Relaxed structures: P4/mbm Ta3B2(110) on Fm-3m NbN(100)

3 cells of Ta3B2(110) on 9 of NbN(100), with [1-11] along [011]; the film is strained by +2.9% and −1.2% in the plane and −0.3% along its normal. The learned potential PET-MAD placed the film on the substrate, for up to three pairs of terminations. DFT then relaxed up to 6 Å on each side of the interface, with the rest of the substrate held and the rest of the film rigid, and the same atoms of each slab alone.

The interface (36 B, 54 N, 54 Nb and 54 Ta atoms), relaxed in r2SCAN+rVV10:
198
Lattice="-9.3429 0 0 -3.1143 -9.3429 0 0 0 38.4" pbc="T T F"
N -12.449 -9.341 6.615
N -9.335 -9.341 6.615
N -6.221 -9.341 6.615
N -9.335 -6.227 6.615
N -6.221 -6.227 6.615
N -3.106 -6.227 6.615
N -9.335 -3.113 6.615
N -6.221 -3.113 6.615
N -3.106 -3.113 6.615
Nb -10.894 -7.785 6.89
Nb -7.78 -7.785 6.89
Nb -4.666 -7.785 6.89
Nb -10.894 -4.671 6.89
Nb -7.78 -4.671 6.89
Nb -4.666 -4.671 6.89
Nb -7.78 -1.557 6.89
Nb -4.666 -1.557 6.89
Nb -1.551 -1.557 6.89
Nb -9.342 -9.342 8.813
Nb -6.228 -9.342 8.813
Nb -3.114 -9.342 8.813
Nb -9.342 -6.227 8.813
Nb -6.228 -6.227 8.813
Nb -3.114 -6.227 8.813
Nb -9.342 -3.113 8.813
Nb -6.228 -3.113 8.813
Nb -3.114 -3.113 8.813
N -10.899 -7.784 9.001
N -7.785 -7.784 9.001
N -4.67 -7.784 9.001
N -7.785 -4.67 9.001
N -4.67 -4.67 9.001
N -1.556 -4.67 9.001
N -7.785 -1.555 9.001
N -4.67 -1.555 9.001
N -1.556 -1.555 9.001
Nb -10.9 -7.786 11.166
Nb -7.786 -7.786 11.166
Nb -4.671 -7.786 11.166
N -9.343 -6.229 11.166
N -6.229 -6.229 11.166
N -3.114 -6.229 11.166
Nb -7.786 -4.671 11.166
Nb -4.671 -4.671 11.166
Nb -1.557 -4.671 11.166
N -9.343 -3.114 11.166
N -6.229 -3.114 11.166
N -3.114 -3.114 11.166
Nb -7.786 -1.557 11.166
Nb -4.671 -1.557 11.166
Nb -1.557 -1.557 11.166
N -6.229 0 11.166
N -3.114 0 11.166
N 0 0 11.166
Nb -12.271 -9.323 13.349
Nb -9.522 -9.305 13.292
N -4.7 -7.998 13.298
N -10.892 -7.58 13.316
Nb -3.285 -6.254 13.348
Nb -6.063 -6.245 13.321
Nb -9.325 -6.016 13.299
N -4.608 -4.533 13.285
Nb -9.309 -3.345 13.263
Nb -6.243 -3.126 13.327
N -1.371 -1.56 13.316
Nb -3.149 -0.218 13.341
N -7.784 -7.782 13.359
N -1.709 -4.663 13.44
Nb -3.099 -2.931 13.406
N -7.84 -1.684 13.353
N -7.638 -4.729 13.471
N -4.838 -1.549 13.459
N -9.266 -9.294 15.437
N -9.424 -6.269 15.433
Nb -4.696 -4.799 15.443
N -9.309 -3.061 15.422
Nb -10.949 -7.878 15.46
Nb -4.676 -7.71 15.451
N -6.312 -6.21 15.535
N -6.274 -3.189 15.538
Nb -1.686 -1.631 15.465
Nb -7.739 -1.486 15.508
N -0.086 -0.054 15.535
N -6.232 -9.334 15.59
N -3.037 -6.223 15.588
Nb -7.735 -7.772 15.68
Nb -7.886 -4.694 15.748
Nb -1.54 -4.621 15.728
N -3.193 -3.186 15.664
Nb -4.706 -1.563 15.738
N -4.641 -4.727 17.548
N -10.841 -7.799 17.644
N -4.77 -7.807 17.57
Nb -9.217 -6.281 17.579
Nb -9.431 -3.132 17.565
Nb -6.225 -0.013 17.587
Nb -6.07 -3.013 17.741
N -7.842 -1.58 17.667
Nb -0.064 -0.002 17.732
Nb -6.162 -6.166 17.768
N -7.657 -7.794 17.93
Nb -3.196 -6.416 17.866
N -1.65 -1.663 17.867
N -7.784 -4.565 18.041
Nb -3.36 -3.124 17.994
N -4.612 -1.358 18.01
N -10.875 -4.768 18.064
Nb -6.046 -9.314 18.297
Ta -10.433 -7.87 19.777
Ta -8.01 -1.6 19.771
Ta -9.212 -4.713 19.852
Ta -7.685 -7.253 20.074
Ta -1.455 -2.203 20.085
Ta -5.309 -1.06 20.079
Ta -2.465 -5.399 20.215
Ta -6.603 -4.092 20.218
Ta -3.562 -8.606 20.335
Ta -5.08 -6.308 20.977
Ta -3.99 -3.241 21.075
Ta -2.97 -0.076 21.119
B -9.753 -6.319 21.524
B -8.648 -3.193 21.525
B -7.655 -0.068 21.557
Ta -8.779 -8.43 22.431
B -6.522 -7.502 22.444
Ta -7.741 -5.323 22.437
Ta -10.677 -4.198 22.443
B -4.675 -8.172 22.491
Ta -11.724 -7.308 22.488
B -3.62 -5.119 22.462
B -5.462 -4.441 22.458
Ta -6.675 -2.207 22.452
B -2.546 -2.01 22.462
B -4.426 -1.323 22.471
Ta -9.624 -1.103 22.467
B -9.726 -6.321 23.397
B -8.669 -3.207 23.399
B -7.64 -0.093 23.409
Ta -5.062 -6.312 24.013
Ta -4.013 -3.213 24.023
Ta -2.98 -0.086 24.029
Ta -3.498 -8.654 24.639
Ta -7.658 -7.098 24.624
Ta -2.456 -5.535 24.635
Ta -6.612 -3.986 24.63
Ta -1.413 -2.428 24.631
Ta -5.571 -0.866 24.628
Ta -10.242 -7.876 25.268
Ta -9.204 -4.762 25.268
Ta -8.166 -1.647 25.268
B -5.571 -7.877 25.865
B -4.532 -4.762 25.865
B -3.494 -1.648 25.865
B -11.662 -9.1 26.81
Ta -7.56 -8.887 26.811
Ta -3.581 -6.866 26.81
B -8.824 -6.651 26.81
B -10.624 -5.985 26.81
Ta -6.522 -5.772 26.811
Ta -2.543 -3.752 26.81
B -7.786 -3.537 26.81
B -9.586 -2.871 26.81
Ta -5.484 -2.658 26.811
Ta -1.504 -0.638 26.81
B -6.748 -0.422 26.81
B -5.571 -7.875 27.748
B -4.533 -4.761 27.748
B -3.495 -1.647 27.748
Ta -10.243 -7.875 28.339
Ta -9.205 -4.761 28.339
Ta -8.167 -1.647 28.339
Ta -3.481 -8.666 28.995
Ta -7.662 -7.085 28.994
Ta -2.443 -5.552 28.995
Ta -6.624 -3.97 28.994
Ta -1.405 -2.438 28.995
Ta -5.586 -0.856 28.994
Ta -5.053 -6.32 29.674
Ta -4.015 -3.206 29.674
Ta -2.977 -0.092 29.674
B -9.724 -6.321 30.099
B -8.686 -3.206 30.099
B -7.648 -0.092 30.099
B -4.675 -8.193 30.999
B -6.468 -7.562 30.999
B -3.637 -5.079 30.999
B -5.43 -4.448 30.999
B -2.599 -1.965 30.999
B -4.392 -1.334 30.999
Ta -8.803 -8.388 31.193
Ta -11.682 -7.365 31.195
Ta -7.765 -5.274 31.193
Ta -10.644 -4.251 31.195
Ta -6.727 -2.16 31.193
Ta -9.606 -1.137 31.195
B -9.719 -6.319 31.82
B -8.681 -3.204 31.82
B -7.643 -0.09 31.82

The slab of Fm-3m NbN(100) alone (54 N and 54 Nb atoms), relaxed in r2SCAN+rVV10:
108
Lattice="-9.3429 0 0 -3.1143 -9.3429 0 0 0 25.6" pbc="T T F"
N -12.449 -9.341 7.123
N -9.335 -9.341 7.123
N -6.221 -9.341 7.123
N -9.335 -6.227 7.123
N -6.221 -6.227 7.123
N -3.106 -6.227 7.123
N -9.335 -3.113 7.123
N -6.221 -3.113 7.123
N -3.106 -3.113 7.123
Nb -10.894 -7.785 7.399
Nb -7.78 -7.785 7.399
Nb -4.666 -7.785 7.399
Nb -10.894 -4.671 7.399
Nb -7.78 -4.671 7.399
Nb -4.666 -4.671 7.399
Nb -7.78 -1.557 7.399
Nb -4.666 -1.557 7.399
Nb -1.551 -1.557 7.399
Nb -9.342 -9.342 9.321
Nb -6.228 -9.342 9.321
Nb -3.114 -9.342 9.321
Nb -9.342 -6.227 9.321
Nb -6.228 -6.227 9.321
Nb -3.114 -6.227 9.321
Nb -9.342 -3.113 9.321
Nb -6.228 -3.113 9.321
Nb -3.114 -3.113 9.321
N -10.899 -7.784 9.509
N -7.785 -7.784 9.509
N -4.67 -7.784 9.509
N -7.785 -4.67 9.509
N -4.67 -4.67 9.509
N -1.556 -4.67 9.509
N -7.785 -1.555 9.509
N -4.67 -1.555 9.509
N -1.556 -1.555 9.509
Nb -10.9 -7.786 11.675
Nb -7.786 -7.786 11.675
Nb -4.671 -7.786 11.675
N -9.343 -6.229 11.675
N -6.229 -6.229 11.675
N -3.114 -6.229 11.675
Nb -7.786 -4.671 11.675
Nb -4.671 -4.671 11.675
Nb -1.557 -4.671 11.675
N -9.343 -3.114 11.675
N -6.229 -3.114 11.675
N -3.114 -3.114 11.675
Nb -7.786 -1.557 11.675
Nb -4.671 -1.557 11.675
Nb -1.557 -1.557 11.675
N -6.229 0 11.675
N -3.114 0 11.675
N 0 0 11.675
Nb -5.956 -6.494 13.743
Nb -2.84 -3.377 13.74
Nb -9.077 -6.465 13.768
Nb -2.859 -6.492 13.764
Nb -9.087 -3.388 13.762
Nb -5.969 -3.349 13.766
Nb -5.965 -0.27 13.755
Nb -2.863 -0.254 13.763
Nb -9.079 -0.247 13.761
N -10.638 -8.029 13.923
N -7.543 -8.03 13.925
N -4.424 -8.037 13.949
N -10.659 -4.926 13.946
N -7.519 -4.915 13.932
N -4.426 -4.911 13.922
N -7.55 -1.807 13.931
N -4.411 -1.808 13.94
N -1.306 -1.803 13.923
N -9.264 -6.447 16.023
N -2.913 -6.376 16.035
N -6.018 -6.334 15.988
N -6.12 -3.303 16.029
N -2.987 -3.29 15.983
N -9.114 -3.227 16.018
N -9.271 -0.22 16.006
N -2.959 -0.167 16.035
N -5.98 -0.091 16.004
Nb -10.789 -8.051 16.145
Nb -7.566 -7.854 16.155
Nb -4.51 -7.928 16.18
Nb -7.677 -4.895 16.159
Nb -10.708 -4.779 16.173
Nb -4.5 -4.808 16.163
Nb -1.441 -1.79 16.154
Nb -4.544 -1.737 16.173
Nb -7.577 -1.624 16.154
Nb -5.968 -6.507 18.109
Nb -2.896 -6.505 18.121
Nb -9.074 -6.426 18.112
Nb -9.107 -3.396 18.111
Nb -2.83 -3.369 18.108
Nb -5.96 -3.328 18.118
Nb -5.996 -0.283 18.106
Nb -9.078 -0.221 18.106
Nb -2.876 -0.241 18.123
N -10.632 -8.01 18.426
N -7.562 -8.032 18.423
N -4.424 -4.913 18.431
N -7.565 -1.81 18.436
N -1.295 -1.79 18.428
N -4.436 -8.05 18.492
N -10.674 -4.936 18.472
N -7.508 -4.9 18.451
N -4.41 -1.8 18.472

The strained slab of P4/mbm Ta3B2(110) alone (36 B and 54 Ta atoms), relaxed in r2SCAN+rVV10:
90
Lattice="-9.3429 0 0 -3.1143 -9.3429 0 0 0 25.6" pbc="T T F"
Ta -10.329 -7.855 6.818
Ta -9.291 -4.74 6.818
Ta -8.253 -1.626 6.818
Ta -3.555 -8.659 7.188
Ta -7.761 -7.05 7.188
Ta -2.517 -5.545 7.188
Ta -6.723 -3.936 7.188
Ta -1.478 -2.43 7.188
Ta -5.685 -0.821 7.188
Ta -5.139 -6.297 7.993
Ta -4.101 -3.183 7.993
Ta -3.062 -0.069 7.993
B -9.81 -6.298 8.511
B -8.772 -3.183 8.511
B -7.734 -0.069 8.511
Ta -8.853 -8.4 9.437
B -4.732 -8.202 9.404
B -6.584 -7.507 9.404
Ta -2.462 -7.309 9.437
Ta -7.815 -5.286 9.437
B -3.694 -5.088 9.404
B -5.546 -4.393 9.404
Ta -1.424 -4.195 9.437
Ta -6.777 -2.171 9.437
B -2.655 -1.974 9.404
B -4.508 -1.278 9.404
Ta -0.386 -1.081 9.437
B -9.81 -6.298 10.391
B -8.772 -3.183 10.391
B -7.734 -0.069 10.391
Ta -5.139 -6.298 10.974
Ta -4.101 -3.183 10.974
Ta -3.062 -0.069 10.974
Ta -3.586 -8.631 11.603
Ta -7.73 -7.079 11.603
Ta -2.547 -5.516 11.603
Ta -6.692 -3.964 11.603
Ta -1.509 -2.402 11.603
Ta -5.654 -0.85 11.603
Ta -10.329 -7.854 12.238
Ta -9.291 -4.74 12.238
Ta -8.253 -1.626 12.238
B -5.657 -7.855 12.835
B -4.619 -4.741 12.835
B -3.581 -1.627 12.835
B -11.749 -9.078 13.779
Ta -7.647 -8.865 13.78
Ta -3.667 -6.845 13.78
B -8.911 -6.629 13.779
B -10.711 -5.964 13.779
Ta -6.609 -5.751 13.78
Ta -2.629 -3.731 13.78
B -7.873 -3.515 13.779
B -9.672 -2.85 13.779
Ta -5.571 -2.636 13.78
Ta -1.591 -0.616 13.78
B -6.835 -0.401 13.779
B -5.658 -7.854 14.717
B -4.62 -4.74 14.717
B -3.582 -1.626 14.717
Ta -10.33 -7.854 15.308
Ta -9.292 -4.739 15.308
Ta -8.254 -1.625 15.308
Ta -3.567 -8.645 15.965
Ta -7.749 -7.063 15.963
Ta -2.53 -5.531 15.965
Ta -6.711 -3.949 15.963
Ta -1.491 -2.416 15.965
Ta -5.673 -0.835 15.963
Ta -5.14 -6.299 16.644
Ta -4.102 -3.185 16.644
Ta -3.064 -0.07 16.644
B -9.811 -6.299 17.069
B -8.773 -3.185 17.069
B -7.735 -0.07 17.069
B -4.762 -8.172 17.969
B -6.555 -7.541 17.968
B -3.724 -5.057 17.969
B -5.517 -4.427 17.968
B -2.686 -1.943 17.969
B -4.479 -1.312 17.968
Ta -8.89 -8.367 18.163
Ta -11.769 -7.344 18.165
Ta -7.852 -5.252 18.163
Ta -10.731 -4.229 18.165
Ta -6.814 -2.138 18.163
Ta -9.693 -1.115 18.165
B -9.806 -6.297 18.79
B -8.768 -3.183 18.79
B -7.73 -0.069 18.79

The interface (36 B, 54 N, 54 Nb and 54 Ta atoms), relaxed in r2SCAN+rVV10:
198
Lattice="-9.3429 0 0 -3.1143 -9.3429 0 0 0 38.4" pbc="T T F"
N -12.449 -9.341 6.653
N -9.335 -9.341 6.653
N -6.221 -9.341 6.653
N -9.335 -6.227 6.653
N -6.221 -6.227 6.653
N -3.106 -6.227 6.653
N -9.335 -3.113 6.653
N -6.221 -3.113 6.653
N -3.106 -3.113 6.653
Nb -10.894 -7.785 6.928
Nb -7.78 -7.785 6.928
Nb -4.666 -7.785 6.928
Nb -10.894 -4.671 6.928
Nb -7.78 -4.671 6.928
Nb -4.666 -4.671 6.928
Nb -7.78 -1.557 6.928
Nb -4.666 -1.557 6.928
Nb -1.551 -1.557 6.928
Nb -9.342 -9.342 8.851
Nb -6.228 -9.342 8.851
Nb -3.114 -9.342 8.851
Nb -9.342 -6.227 8.851
Nb -6.228 -6.227 8.851
Nb -3.114 -6.227 8.851
Nb -9.342 -3.113 8.851
Nb -6.228 -3.113 8.851
Nb -3.114 -3.113 8.851
N -10.899 -7.784 9.038
N -7.785 -7.784 9.038
N -4.67 -7.784 9.038
N -7.785 -4.67 9.038
N -4.67 -4.67 9.038
N -1.556 -4.67 9.038
N -7.785 -1.555 9.038
N -4.67 -1.555 9.038
N -1.556 -1.555 9.038
Nb -10.9 -7.786 11.204
Nb -7.786 -7.786 11.204
Nb -4.671 -7.786 11.204
N -9.343 -6.229 11.204
N -6.229 -6.229 11.204
N -3.114 -6.229 11.204
Nb -7.786 -4.671 11.204
Nb -4.671 -4.671 11.204
Nb -1.557 -4.671 11.204
N -9.343 -3.114 11.204
N -6.229 -3.114 11.204
N -3.114 -3.114 11.204
Nb -7.786 -1.557 11.204
Nb -4.671 -1.557 11.204
Nb -1.557 -1.557 11.204
N -6.229 0 11.204
N -3.114 0 11.204
N 0 0 11.204
Nb -6.416 -6.306 13.344
N -7.802 -4.579 13.292
Nb -9.492 -3.123 13.346
N -7.925 -1.604 13.283
Nb -6.113 -9.278 13.362
N -4.634 -7.635 13.36
Nb -9.162 -6.363 13.353
Nb -3.063 -6.095 13.356
N -10.778 -4.765 13.45
N -4.829 -4.729 13.367
N -4.556 -1.565 13.372
N -1.675 -1.622 13.379
Nb -6.293 -0.126 13.403
Nb -0.092 -0.006 13.414
N -10.892 -7.797 13.468
Nb -3.144 -3.285 13.472
Nb -6.224 -3.023 13.474
N -7.793 -7.98 13.58
Nb -4.679 -7.891 15.547
Nb -7.811 -4.739 15.463
Nb -7.654 -1.635 15.451
N -12.291 -9.33 15.633
N -9.36 -9.339 15.591
N -9.309 -6.272 15.553
N -6.294 -6.308 15.605
N -3.11 -6.251 15.552
Nb -4.59 -4.73 15.575
N -9.352 -3.077 15.588
Nb -4.667 -1.717 15.559
Nb -1.507 -1.429 15.603
N -3.146 -0.063 15.553
Nb -1.629 -4.605 15.652
N -6.199 -3.276 15.696
N -3.084 -3.082 15.666
Nb -7.766 -7.979 15.927
Nb -10.916 -7.636 15.906
N -7.934 -4.718 17.474
N -7.67 -1.612 17.48
N -4.668 -7.824 17.559
N -4.832 -4.934 17.632
N -1.339 -1.319 17.626
Nb -9.652 -5.974 17.779
Nb -5.931 -0.377 17.777
Nb -12.126 -9.145 17.936
Nb -6.544 -6.508 17.913
N -1.528 -4.292 17.867
Nb -6.33 -3.457 18.04
N -4.759 -2.029 17.99
Nb -9.282 -2.858 18.053
N -7.276 -8.52 18.152
N -11.422 -7.136 18.158
Nb -5.407 -9.324 18.901
Nb -3.944 -6.335 18.901
Nb -3.166 -3.196 18.901
B -8.788 -6.244 19.768
B -7.796 -3.161 19.799
B -6.827 -0.067 19.751
Ta -7.901 -8.339 20.274
Ta -10.81 -7.312 20.291
Ta -9.847 -4.231 20.419
Ta -5.745 -2.088 20.402
B -3.828 -8.208 20.465
B -5.533 -7.458 20.463
Ta -6.838 -5.215 20.51
B -2.803 -5 20.53
B -4.508 -4.359 20.528
B -1.74 -1.973 20.503
B -3.438 -1.34 20.518
Ta -8.758 -1.108 20.518
B -8.808 -6.298 21.481
B -7.794 -3.161 21.499
B -6.783 -0.022 21.472
Ta -4.161 -6.271 21.979
Ta -3.123 -3.163 22.015
Ta -2.087 -0.056 21.974
Ta -11.948 -8.594 22.609
Ta -6.758 -7.073 22.605
Ta -10.904 -5.509 22.6
Ta -5.716 -3.929 22.637
Ta -9.876 -2.394 22.637
Ta -4.686 -0.812 22.589
Ta -9.352 -7.833 23.257
Ta -8.313 -4.724 23.285
Ta -7.275 -1.597 23.283
B -4.682 -7.833 23.852
B -3.64 -4.723 23.859
B -2.608 -1.598 23.857
B -10.778 -9.053 24.796
Ta -6.666 -8.844 24.792
Ta -2.697 -6.823 24.793
B -7.926 -6.614 24.795
B -9.741 -5.941 24.797
Ta -5.628 -5.737 24.8
Ta -1.655 -3.707 24.796
B -6.889 -3.492 24.802
B -8.701 -2.83 24.802
Ta -4.593 -2.614 24.794
Ta -0.619 -0.587 24.8
B -5.847 -0.384 24.795
B -4.68 -7.833 25.738
B -3.642 -4.719 25.738
B -2.604 -1.605 25.738
Ta -9.353 -7.833 26.334
Ta -8.315 -4.718 26.334
Ta -7.276 -1.604 26.334
Ta -11.949 -8.611 26.968
Ta -6.756 -7.055 26.968
Ta -10.911 -5.496 26.968
Ta -5.718 -3.941 26.968
Ta -9.872 -2.382 26.968
Ta -4.68 -0.827 26.968
Ta -4.162 -6.276 27.579
Ta -3.123 -3.162 27.579
Ta -2.085 -0.048 27.579
B -8.834 -6.278 28.187
B -7.795 -3.163 28.187
B -6.757 -0.049 28.187
Ta -7.873 -8.383 29.139
B -5.597 -7.497 29.15
Ta -10.829 -7.287 29.139
Ta -6.835 -5.268 29.139
B -4.559 -4.383 29.15
Ta -9.791 -4.173 29.139
Ta -5.797 -2.154 29.139
B -3.521 -1.269 29.15
Ta -8.753 -1.058 29.139
B -3.764 -8.172 29.15
B -2.726 -5.058 29.15
B -1.687 -1.944 29.15
B -8.832 -6.276 30.067
B -7.794 -3.162 30.067
B -6.756 -0.048 30.067
Ta -4.162 -6.278 30.573
Ta -3.124 -3.163 30.573
Ta -2.086 -0.049 30.573
Ta -11.943 -8.627 31.393
Ta -6.761 -7.043 31.392
Ta -10.904 -5.513 31.393
Ta -5.723 -3.929 31.392
Ta -9.866 -2.399 31.393
Ta -4.685 -0.815 31.392
Ta -9.351 -7.832 31.762
Ta -8.312 -4.718 31.762
Ta -7.274 -1.603 31.762

The strained slab of P4/mbm Ta3B2(110) alone (36 B and 54 Ta atoms), relaxed in r2SCAN+rVV10:
90
Lattice="-9.3429 0 0 -3.1143 -9.3429 0 0 0 25.6" pbc="T T F"
B -9.701 -9.334 6.792
B -8.662 -6.22 6.792
B -7.624 -3.105 6.792
Ta -7.751 -8.28 7.463
Ta -10.613 -7.274 7.463
Ta -6.713 -5.166 7.463
Ta -9.575 -4.159 7.463
Ta -5.674 -2.051 7.463
Ta -8.536 -1.045 7.463
B -3.644 -8.077 7.627
B -5.376 -7.476 7.627
B -2.606 -4.963 7.627
B -4.338 -4.362 7.627
B -1.568 -1.849 7.627
B -3.3 -1.248 7.627
B -9.701 -9.334 8.545
B -8.663 -6.22 8.545
B -7.625 -3.105 8.545
Ta -5.029 -9.334 8.956
Ta -3.991 -6.22 8.956
Ta -2.953 -3.105 8.956
Ta -11.767 -8.565 9.64
Ta -6.596 -6.989 9.641
Ta -10.729 -5.45 9.641
Ta -5.558 -3.875 9.641
Ta -9.691 -2.336 9.641
Ta -4.52 -0.76 9.641
Ta -9.182 -7.777 10.294
Ta -8.144 -4.662 10.294
Ta -7.106 -1.548 10.294
B -4.51 -7.777 10.888
B -3.472 -4.662 10.888
B -2.434 -1.548 10.888
B -10.612 -8.995 11.828
Ta -6.492 -8.789 11.811
Ta -2.529 -6.765 11.811
B -7.752 -6.559 11.828
B -9.574 -5.881 11.828
Ta -5.454 -5.674 11.811
Ta -1.491 -3.651 11.811
B -6.714 -3.444 11.828
B -8.536 -2.766 11.828
Ta -4.415 -2.56 11.811
Ta -0.453 -0.536 11.811
B -5.676 -0.33 11.828
B -4.51 -7.777 12.762
B -3.471 -4.663 12.762
B -2.433 -1.548 12.762
Ta -9.182 -7.777 13.358
Ta -8.144 -4.662 13.358
Ta -7.106 -1.548 13.358
Ta -11.778 -8.554 13.992
Ta -6.585 -6.999 13.992
Ta -10.74 -5.44 13.992
Ta -5.547 -3.885 13.992
Ta -9.702 -2.326 13.992
Ta -4.509 -0.771 13.992
Ta -5.029 -9.334 14.603
Ta -3.991 -6.22 14.603
Ta -2.953 -3.106 14.603
B -9.701 -9.336 15.211
B -8.663 -6.221 15.211
B -7.625 -3.107 15.211
Ta -7.703 -8.326 16.163
B -3.593 -8.116 16.174
B -5.427 -7.441 16.174
Ta -10.659 -7.231 16.163
Ta -6.665 -5.212 16.163
B -2.555 -5.002 16.174
B -4.389 -4.327 16.174
Ta -9.621 -4.116 16.163
Ta -5.626 -2.098 16.163
B -1.517 -1.888 16.174
B -3.351 -1.212 16.174
Ta -8.582 -1.002 16.163
B -9.7 -9.334 17.091
B -8.662 -6.22 17.091
B -7.624 -3.106 17.091
Ta -5.03 -9.336 17.597
Ta -3.992 -6.221 17.597
Ta -2.954 -3.107 17.597
Ta -11.772 -8.571 18.417
Ta -6.591 -6.987 18.416
Ta -10.734 -5.457 18.417
Ta -5.553 -3.873 18.416
Ta -9.696 -2.342 18.417
Ta -4.515 -0.758 18.416
Ta -9.18 -7.776 18.786
Ta -8.142 -4.661 18.786
Ta -7.104 -1.547 18.786

The interface (36 B, 54 N, 54 Nb and 54 Ta atoms), relaxed in r2SCAN+rVV10:
198
Lattice="-9.3429 0 0 -3.1143 -9.3429 0 0 0 40.32" pbc="T T F"
N -12.449 -9.341 7.278
N -9.335 -9.341 7.278
N -6.221 -9.341 7.278
N -9.335 -6.227 7.278
N -6.221 -6.227 7.278
N -3.106 -6.227 7.278
N -9.335 -3.113 7.278
N -6.221 -3.113 7.278
N -3.106 -3.113 7.278
Nb -10.894 -7.785 7.553
Nb -7.78 -7.785 7.553
Nb -4.666 -7.785 7.553
Nb -10.894 -4.671 7.553
Nb -7.78 -4.671 7.553
Nb -4.666 -4.671 7.553
Nb -7.78 -1.557 7.553
Nb -4.666 -1.557 7.553
Nb -1.551 -1.557 7.553
Nb -9.342 -9.342 9.476
Nb -6.228 -9.342 9.476
Nb -3.114 -9.342 9.476
Nb -9.342 -6.227 9.476
Nb -6.228 -6.227 9.476
Nb -3.114 -6.227 9.476
Nb -9.342 -3.113 9.476
Nb -6.228 -3.113 9.476
Nb -3.114 -3.113 9.476
N -10.899 -7.784 9.663
N -7.785 -7.784 9.663
N -4.67 -7.784 9.663
N -7.785 -4.67 9.663
N -4.67 -4.67 9.663
N -1.556 -4.67 9.663
N -7.785 -1.555 9.663
N -4.67 -1.555 9.663
N -1.556 -1.555 9.663
Nb -10.9 -7.786 11.829
Nb -7.786 -7.786 11.829
Nb -4.671 -7.786 11.829
N -9.343 -6.229 11.829
N -6.229 -6.229 11.829
N -3.114 -6.229 11.829
Nb -7.786 -4.671 11.829
Nb -4.671 -4.671 11.829
Nb -1.557 -4.671 11.829
N -9.343 -3.114 11.829
N -6.229 -3.114 11.829
N -3.114 -3.114 11.829
Nb -7.786 -1.557 11.829
Nb -4.671 -1.557 11.829
Nb -1.557 -1.557 11.829
N -6.229 0 11.829
N -3.114 0 11.829
N 0 0 11.829
Nb -6.134 -6.243 13.935
Nb -2.989 -0.054 13.932
Nb -9.299 -9.152 14.011
N -11.053 -7.778 13.982
Nb -9.293 -6.412 13.962
Nb -3.15 -6.067 13.967
N -7.795 -4.761 14.027
N -10.737 -4.686 13.966
Nb -3.141 -3.294 13.979
Nb -6.369 -3.062 13.958
Nb -9.204 -3.03 13.956
Nb -0.138 -0.083 13.956
N -7.601 -7.798 14.104
N -4.61 -7.753 14.12
N -4.807 -4.613 14.144
N -1.602 -1.723 14.116
N -4.665 -1.556 14.077
N -7.739 -1.369 14.057
N -12.344 -9.342 16.078
Nb -10.773 -7.763 16.149
Nb -1.675 -4.71 16.114
N -9.491 -3.142 16.07
N -6.257 -9.286 16.246
N -3.144 -6.307 16.164
N -9.318 -6.111 16.165
Nb -7.761 -4.566 16.233
N -3.083 -3.067 16.22
Nb -7.805 -1.687 16.243
N -6.26 -0.12 16.239
Nb -7.893 -7.817 16.314
N -6.234 -6.258 16.324
N -6.132 -3.075 16.25
Nb -4.66 -7.842 16.354
Nb -4.687 -4.669 16.359
Nb -4.586 -1.554 16.4
Nb -1.541 -1.455 16.356
Nb -3.203 -9.215 18.206
N -10.822 -4.659 18.225
Nb -9.153 -3.132 18.158
N -10.888 -7.752 18.269
Nb -9.149 -6.352 18.3
Nb -3.227 -6.128 18.332
Nb -6.131 -6.08 18.449
Nb -6.119 -3.186 18.414
Nb -3.25 -3.246 18.393
Nb -6.101 -0.03 18.372
Nb -3.246 -0.015 18.406
N -7.744 -4.676 18.507
N -7.761 -1.538 18.467
N -7.665 -7.757 18.558
N -4.769 -7.81 18.687
N -1.49 -1.565 18.72
N -4.663 -1.623 18.773
N -4.713 -4.637 19.293
Ta -10.454 -4.532 20.241
Ta -11.103 -7.543 20.306
Ta -9.039 -1.395 20.325
Ta -4.448 -8.194 20.818
Ta -2.382 -2.003 20.893
Ta -3.632 -5.082 21.016
B -9.256 -8.239 21.676
B -8.23 -5.12 21.706
B -7.149 -2.021 21.701
Ta -7.281 -7.19 22.344
B -1.036 -0.786 22.349
B -2.808 -0.141 22.35
B -3.121 -7.038 22.405
B -4.889 -6.423 22.44
Ta -6.249 -4.083 22.391
B -2.119 -3.882 22.41
B -3.87 -3.244 22.426
Ta -9.115 -3.073 22.437
Ta -5.181 -0.972 22.372
Ta -11.197 -9.286 22.469
Ta -10.15 -6.162 22.489
B -9.195 -8.262 23.441
B -8.167 -5.144 23.465
B -7.119 -2.032 23.452
Ta -4.532 -8.272 23.924
Ta -2.457 -2.02 23.938
Ta -3.503 -5.146 23.988
Ta -7.126 -9.034 24.537
Ta -6.093 -5.928 24.549
Ta -11.286 -7.486 24.61
Ta -10.252 -4.359 24.606
Ta -5.049 -2.802 24.557
Ta -9.208 -1.254 24.597
Ta -8.671 -6.708 25.243
Ta -7.639 -3.588 25.248
Ta -6.596 -0.472 25.246
B -4.024 -6.704 25.82
B -2.984 -3.579 25.818
B -1.946 -0.47 25.816
Ta -3.058 -8.808 26.76
B -8.302 -8.593 26.76
B -10.101 -7.928 26.76
Ta -6 -7.714 26.761
Ta -2.02 -5.694 26.76
B -7.264 -5.479 26.76
B -9.063 -4.813 26.76
Ta -4.962 -4.6 26.761
Ta -0.982 -2.58 26.76
B -6.226 -2.364 26.76
B -8.025 -1.699 26.76
Ta -3.924 -1.486 26.761
B -4.01 -6.704 27.707
B -2.972 -3.59 27.707
B -1.934 -0.475 27.707
Ta -8.671 -6.704 28.288
Ta -7.633 -3.589 28.288
Ta -6.595 -0.475 28.288
Ta -11.281 -7.481 28.905
Ta -10.243 -4.367 28.905
Ta -9.205 -1.252 28.905
Ta -7.128 -9.034 28.986
Ta -6.09 -5.919 28.986
Ta -5.052 -2.805 28.986
Ta -4.524 -8.271 29.559
Ta -3.486 -5.157 29.559
Ta -2.448 -2.042 29.559
B -9.18 -8.262 30.087
B -8.142 -5.147 30.087
B -7.104 -2.033 30.087
Ta -11.219 -9.253 31.053
B -3.091 -7.056 31.088
B -4.907 -6.401 31.091
Ta -10.181 -6.139 31.053
B -2.053 -3.942 31.088
B -3.869 -3.287 31.091
Ta -9.143 -3.024 31.053
B -1.015 -0.828 31.088
B -2.83 -0.172 31.091
Ta -7.302 -7.186 31.181
Ta -6.264 -4.072 31.181
Ta -5.226 -0.958 31.181
B -9.294 -8.206 31.848
B -8.256 -5.092 31.848
B -7.218 -1.978 31.848
Ta -4.451 -8.315 32.488
Ta -3.413 -5.2 32.488
Ta -2.375 -2.086 32.488
Ta -11.233 -7.486 33.159
Ta -10.195 -4.371 33.159
Ta -9.156 -1.257 33.159
